Relaxed structures from a DFT study of H2O2 adsorbed on β-Si3N4(0001) with 6.0 NH2 and 6.0 NH per nm²

They can include metastable forms and reference structures, such as a clean host or a free molecule. Learned potentials proposed many of the starting structures, and made any amorphous part.

A slab (H47N69O2Si45), relaxed in r2SCAN+rVV10 with the first 60 atoms held:
163
Lattice="13.1581 0 0 -6.5791 11.3953 0 0 0 26" pbc="T T F"
H 10.907 0.976 5
H 6.859 1.361 5
H 1.971 1.461 5
H 4.328 4.775 5
H 0.28 5.159 5
H 8.55 5.26 5
H -2.251 8.573 5
H 6.859 8.957 5
H 1.971 9.058 5
H 4.546 1.866 5.36
H -0.657 2.727 5.36
H 9.268 3.005 5.359
H -2.033 5.664 5.36
H 5.922 6.525 5.36
H 2.689 6.803 5.359
H 4.546 9.463 5.36
H -0.657 10.323 5.36
H -3.89 10.602 5.359
N 8.772 0 6.197
Si 10.487 0.212 6.197
Si 7.731 1.379 6.197
Si 1.52 2.207 6.197
N -0.203 2.392 6.197
N 4.609 2.426 6.197
N 8.752 2.779 6.197
N 2.193 3.798 6.197
Si 3.908 4.011 6.197
Si 1.152 5.177 6.197
Si 8.099 6.006 6.197
N -1.97 6.225 6.197
N 6.376 6.191 6.197
N 2.173 6.577 6.197
N -4.386 7.597 6.197
Si -2.672 7.809 6.197
Si 7.731 8.975 6.197
Si 1.52 9.804 6.197
N -0.203 9.989 6.197
N 4.609 10.023 6.197
N -4.406 10.375 6.197
N 4.386 0 7.649
N 10.985 1.02 7.649
N 1.97 1.372 7.649
N 6.782 1.406 7.649
Si 5.059 1.591 7.649
Si -1.152 2.42 7.649
Si 9.251 3.586 7.649
N -2.193 3.799 7.649
N 4.406 4.818 7.649
N 0.203 5.205 7.649
N 8.549 5.171 7.649
Si -1.52 5.389 7.649
Si 5.427 6.218 7.649
Si 2.672 7.384 7.649
N 4.386 7.597 7.649
N -2.173 8.617 7.649
N 1.97 8.969 7.649
N 6.782 9.003 7.649
Si 5.059 9.188 7.649
Si -1.152 10.017 7.649
Si -3.908 11.183 7.649
Si 10.492 0.198 9.101
Si 7.739 1.386 9.105
Si 1.506 2.209 9.101
N -0.218 2.386 9.094
N 4.62 2.416 9.096
N 8.757 2.791 9.09
N 2.192 3.799 9.129
Si 3.913 4.001 9.102
Si 1.16 5.191 9.101
Si 8.082 6.008 9.102
N -1.961 6.213 9.092
N 6.358 6.193 9.096
N 2.179 6.594 9.097
N -4.387 7.598 9.131
Si -2.667 7.797 9.101
Si 7.736 8.988 9.105
Si 1.506 9.804 9.103
N -0.221 9.987 9.098
N 4.619 10.009 9.096
N -4.397 10.39 9.099
N 2.194 11.391 9.122
Si 9.245 3.603 10.546
Si -1.504 5.37 10.542
N 4.389 0.006 10.646
N 10.985 0.996 10.555
N 1.957 1.38 10.558
N 6.806 1.41 10.563
Si 5.091 1.591 10.552
Si -1.169 2.398 10.551
N 10.964 3.79 10.628
N 4.398 4.811 10.555
N 0.216 5.218 10.555
N 8.529 5.177 10.554
Si 5.41 6.212 10.557
Si 2.661 7.405 10.561
N -2.17 8.598 10.564
N 1.936 8.975 10.564
N 6.798 9.018 10.563
Si 5.076 9.19 10.562
Si -1.167 10.009 10.555
Si -3.906 11.202 10.556
N 4.381 7.604 10.652
N -0.162 2.418 11.931
N 4.579 2.477 11.917
N 8.755 2.742 11.927
N -2.038 6.215 11.921
N 6.416 6.221 11.938
N 2.168 6.526 11.942
N 4.561 10.056 11.943
N -4.4 10.325 11.938
Si 10.463 0.231 12.024
Si 7.734 1.383 12.047
Si 1.53 2.219 12.008
Si 3.896 4.035 12.021
Si 1.14 5.162 12.02
Si 8.109 6.002 12.021
Si -2.686 7.79 12.003
Si 7.727 8.962 12.029
Si 1.526 9.812 12.029
N -0.177 10.012 11.953
N 8.758 -0.001 12.165
N 2.192 3.8 12.185
N -4.386 7.594 12.183
H 9.495 2.719 12.627
H -0.512 3.081 12.621
H -2.471 5.58 12.591
H 2.92 6.487 12.629
H 6.08 6.895 12.626
H 4.151 9.423 12.629
H 4.423 1.871 12.709
H -3.731 10.403 12.697
H -0.607 10.572 12.684
N 10.882 1.137 13.427
N 4.335 4.919 13.436
N 0.135 5.086 13.425
N 8.67 5.18 13.434
N 6.735 8.902 13.439
N 2.079 8.987 13.438
N 1.994 1.374 13.47
N 6.912 1.538 13.541
H -0.557 5.812 13.537
N -2.128 8.529 13.495
H -1.128 8.709 13.469
H 1.533 0.479 13.596
H 11.85 1.327 13.632
H 6.311 2.346 13.628
H 8.368 4.227 13.581
H 5.311 5.137 13.573
H 1.783 8.034 13.589
H 6.056 9.64 13.557
H 3.538 0.738 13.968
H 6.476 0.766 14.025
H -2.301 7.86 14.242
O 4.311 0.229 14.347
H 10.341 0.939 14.256
H 1.805 1.95 14.284
H 3.901 4.603 14.291
H 0.629 4.91 14.289
H 8.585 5.721 14.284
H 7.244 8.736 14.296
H 2.062 9.53 14.29
H -2.748 9.81 14.473
O -3.018 10.585 15.04

A slab (H47N69O2Si45), relaxed in r2SCAN+rVV10 with the first 60 atoms held:
163
Lattice="13.1581 0 0 -6.5791 11.3953 0 0 0 26" pbc="T T F"
H 10.907 0.976 5
H 6.859 1.361 5
H 1.971 1.461 5
H 4.328 4.775 5
H 0.28 5.159 5
H 8.55 5.26 5
H -2.251 8.573 5
H 6.859 8.957 5
H 1.971 9.058 5
H 4.546 1.866 5.36
H -0.657 2.727 5.36
H 9.268 3.005 5.359
H -2.033 5.664 5.36
H 5.922 6.525 5.36
H 2.689 6.803 5.359
H 4.546 9.463 5.36
H -0.657 10.323 5.36
H -3.89 10.602 5.359
N 8.772 0 6.197
Si 10.487 0.212 6.197
Si 7.731 1.379 6.197
Si 1.52 2.207 6.197
N -0.203 2.392 6.197
N 4.609 2.426 6.197
N 8.752 2.779 6.197
N 2.193 3.798 6.197
Si 3.908 4.011 6.197
Si 1.152 5.177 6.197
Si 8.099 6.006 6.197
N -1.97 6.225 6.197
N 6.376 6.191 6.197
N 2.173 6.577 6.197
N -4.386 7.597 6.197
Si -2.672 7.809 6.197
Si 7.731 8.975 6.197
Si 1.52 9.804 6.197
N -0.203 9.989 6.197
N 4.609 10.023 6.197
N -4.406 10.375 6.197
N 4.386 0 7.649
N 10.985 1.02 7.649
N 1.97 1.372 7.649
N 6.782 1.406 7.649
Si 5.059 1.591 7.649
Si -1.152 2.42 7.649
Si 9.251 3.586 7.649
N -2.193 3.799 7.649
N 4.406 4.818 7.649
N 0.203 5.205 7.649
N 8.549 5.171 7.649
Si -1.52 5.389 7.649
Si 5.427 6.218 7.649
Si 2.672 7.384 7.649
N 4.386 7.597 7.649
N -2.173 8.617 7.649
N 1.97 8.969 7.649
N 6.782 9.003 7.649
Si 5.059 9.188 7.649
Si -1.152 10.017 7.649
Si -3.908 11.183 7.649
Si 10.493 0.2 9.101
Si 7.739 1.389 9.103
Si 1.506 2.208 9.1
N -0.218 2.392 9.093
N 4.616 2.412 9.098
N 8.759 2.793 9.093
N 2.192 3.798 9.133
Si 3.914 3.999 9.104
Si 1.159 5.19 9.103
Si 8.084 6.008 9.101
N -1.96 6.214 9.095
N 6.359 6.189 9.096
N 2.182 6.59 9.096
N -4.386 7.598 9.129
Si -2.665 7.798 9.102
Si 7.737 8.988 9.102
Si 1.507 9.804 9.102
N -0.219 9.987 9.095
N 4.618 10.01 9.095
N -4.398 10.39 9.095
N 2.194 11.394 9.128
Si -1.172 2.414 10.549
N 10.991 1.004 10.553
N 1.952 1.373 10.558
N 6.8 1.416 10.558
Si 5.082 1.584 10.557
Si 9.244 3.607 10.552
N -2.196 3.805 10.641
N 4.406 4.8 10.561
N 0.218 5.22 10.559
N 8.531 5.18 10.555
Si -1.503 5.39 10.557
Si 5.414 6.205 10.558
Si 2.669 7.399 10.558
N 4.387 7.597 10.649
N -2.169 8.599 10.557
N 1.951 8.971 10.556
N 6.796 9.02 10.557
Si 5.075 9.185 10.557
Si -1.161 10.002 10.557
Si -3.907 11.195 10.556
N -2.19 11.393 10.649
N -0.166 2.442 11.928
N 4.567 2.452 11.934
N 8.752 2.733 11.931
N 6.421 6.221 11.938
N -2.014 6.252 11.942
N 2.182 6.518 11.941
N -0.158 10.015 11.941
N 4.565 10.053 11.938
N -4.404 10.327 11.943
Si 10.475 0.23 12.017
Si 7.728 1.37 12.028
Si 1.525 2.22 12.001
Si 3.902 4.021 12.03
Si 1.148 5.161 12.022
Si 8.115 6.008 12.02
Si -2.681 7.825 12.023
Si 7.724 8.96 12.02
Si 1.538 9.807 12.018
N 8.773 0 12.175
N 2.194 3.792 12.187
N -4.386 7.598 12.183
H 9.496 2.706 12.626
H -0.501 3.129 12.602
H -2.435 5.618 12.621
H 2.934 6.473 12.628
H 6.078 6.892 12.624
H 4.14 9.421 12.617
H -3.641 10.264 12.619
H -0.502 10.696 12.617
H 4.361 1.833 12.71
H 1.502 0.399 13.43
N 10.911 1.137 13.421
N 6.773 1.299 13.444
N 4.343 4.911 13.443
N 0.15 5.09 13.433
N 8.675 5.176 13.428
N -2.253 8.737 13.424
N 6.725 8.896 13.428
N 2.105 8.976 13.424
N 1.91 1.331 13.472
H 5.33 5.114 13.531
H 11.885 1.361 13.558
H 8.346 4.232 13.573
H -0.521 5.836 13.557
H 1.794 8.026 13.563
H -1.283 8.969 13.573
H 6.039 9.626 13.556
H 6.107 2.001 13.72
H 7.153 0.821 14.245
H 10.465 0.844 14.278
H 3.317 0.963 14.323
H 1.495 1.834 14.253
H 4.011 4.45 14.282
H 0.668 4.919 14.285
H 8.619 5.719 14.279
H -2.71 8.461 14.28
H 7.21 8.678 14.286
H 2.055 9.512 14.279
O 4.114 0.805 14.923
O 4.353 2.175 15.359
H 4.207 2.08 16.308

A slab (H47N69O2Si45), relaxed in r2SCAN+rVV10 with the first 60 atoms held:
163
Lattice="13.1581 0 0 -6.5791 11.3953 0 0 0 26" pbc="T T F"
H 10.907 0.976 5
H 6.859 1.361 5
H 1.971 1.461 5
H 4.328 4.775 5
H 0.28 5.159 5
H 8.55 5.26 5
H -2.251 8.573 5
H 6.859 8.957 5
H 1.971 9.058 5
H 4.546 1.866 5.36
H -0.657 2.727 5.36
H 9.268 3.005 5.359
H -2.033 5.664 5.36
H 5.922 6.525 5.36
H 2.689 6.803 5.359
H 4.546 9.463 5.36
H -0.657 10.323 5.36
H -3.89 10.602 5.359
N 8.772 0 6.197
Si 10.487 0.212 6.197
Si 7.731 1.379 6.197
Si 1.52 2.207 6.197
N -0.203 2.392 6.197
N 4.609 2.426 6.197
N 8.752 2.779 6.197
N 2.193 3.798 6.197
Si 3.908 4.011 6.197
Si 1.152 5.177 6.197
Si 8.099 6.006 6.197
N -1.97 6.225 6.197
N 6.376 6.191 6.197
N 2.173 6.577 6.197
N -4.386 7.597 6.197
Si -2.672 7.809 6.197
Si 7.731 8.975 6.197
Si 1.52 9.804 6.197
N -0.203 9.989 6.197
N 4.609 10.023 6.197
N -4.406 10.375 6.197
N 4.386 0 7.649
N 10.985 1.02 7.649
N 1.97 1.372 7.649
N 6.782 1.406 7.649
Si 5.059 1.591 7.649
Si -1.152 2.42 7.649
Si 9.251 3.586 7.649
N -2.193 3.799 7.649
N 4.406 4.818 7.649
N 0.203 5.205 7.649
N 8.549 5.171 7.649
Si -1.52 5.389 7.649
Si 5.427 6.218 7.649
Si 2.672 7.384 7.649
N 4.386 7.597 7.649
N -2.173 8.617 7.649
N 1.97 8.969 7.649
N 6.782 9.003 7.649
Si 5.059 9.188 7.649
Si -1.152 10.017 7.649
Si -3.908 11.183 7.649
N 8.771 0 9.131
Si 10.492 0.199 9.101
Si 7.738 1.39 9.102
Si 1.507 2.207 9.102
N -0.218 2.391 9.095
N 4.618 2.413 9.096
N 8.761 2.792 9.095
N 2.195 3.797 9.129
Si 3.915 3.998 9.102
Si 1.162 5.186 9.1
Si 8.085 6.008 9.098
N -1.964 6.213 9.098
N 6.36 6.187 9.096
N 2.181 6.59 9.095
N 8.77 7.597 9.122
Si -2.669 7.802 9.102
Si 7.737 8.988 9.103
Si 1.505 9.805 9.102
N -0.22 9.989 9.096
N 4.618 10.009 9.096
N -4.399 10.39 9.095
Si -1.5 5.383 10.55
N 10.987 1.004 10.555
N 1.951 1.376 10.557
N 6.794 1.422 10.557
Si 5.074 1.587 10.558
Si -1.163 2.405 10.554
Si 9.247 3.602 10.556
N 4.407 4.801 10.558
N 0.22 5.204 10.555
N 8.537 5.177 10.551
Si 5.415 6.205 10.558
Si 2.669 7.403 10.555
N -2.179 8.606 10.553
N 1.953 8.975 10.556
N 6.798 9.014 10.557
Si 5.081 9.185 10.559
Si -1.165 10.004 10.557
Si -3.914 11.196 10.56
N 4.385 0.001 10.651
N -2.191 3.797 10.652
N 4.388 7.597 10.651
N -0.158 2.415 11.938
N 4.561 2.454 11.94
N 8.756 2.724 11.94
N 6.42 6.205 11.942
N -1.99 6.272 11.924
N 2.171 6.528 11.937
N -0.158 10.011 11.938
N 4.569 10.054 11.937
N -4.414 10.326 11.942
Si 10.476 0.225 12.017
Si 7.722 1.361 12.02
Si 1.537 2.203 12.022
Si 3.896 4.026 12.023
Si 1.151 5.162 12.014
Si 8.115 6.023 12.005
Si -2.678 7.835 12.027
Si 7.72 8.959 12.031
Si 1.537 9.805 12.021
N 8.771 0.001 12.183
N 2.188 3.795 12.186
N -4.379 7.596 12.154
H 4.146 1.819 12.621
H 9.515 2.662 12.617
H -0.526 3.054 12.638
H 2.927 6.481 12.62
H 6.089 6.897 12.616
H 4.178 9.422 12.634
H -3.666 10.289 12.634
H -0.504 10.677 12.627
H -1.963 5.701 12.756
N 10.914 1.131 13.43
N 6.723 1.297 13.428
N 2.095 1.378 13.431
N 4.323 4.932 13.43
N -2.253 8.703 13.446
N 6.737 8.858 13.432
N 2.103 8.979 13.429
H 8.117 4.234 13.48
N 0.164 5.139 13.452
N 8.453 5.193 13.508
H 1.788 0.428 13.582
H 11.902 1.284 13.579
H 6.048 2.036 13.563
H 5.296 5.16 13.576
H 1.806 8.025 13.57
H -1.285 8.935 13.607
H 6.081 9.593 13.638
H -0.25 6.024 13.714
H 9.434 5.147 13.763
H 0.665 4.761 14.246
H 10.472 0.794 14.274
H 7.211 1.078 14.284
H 2.075 1.917 14.285
H 3.88 4.628 14.285
H -2.735 8.415 14.288
H 7.164 8.457 14.261
H 2.053 9.515 14.284
H 7.998 6.225 14.792
O 7.908 6.911 15.53
O -3.842 7.19 15.761
H -3.736 6.831 16.65
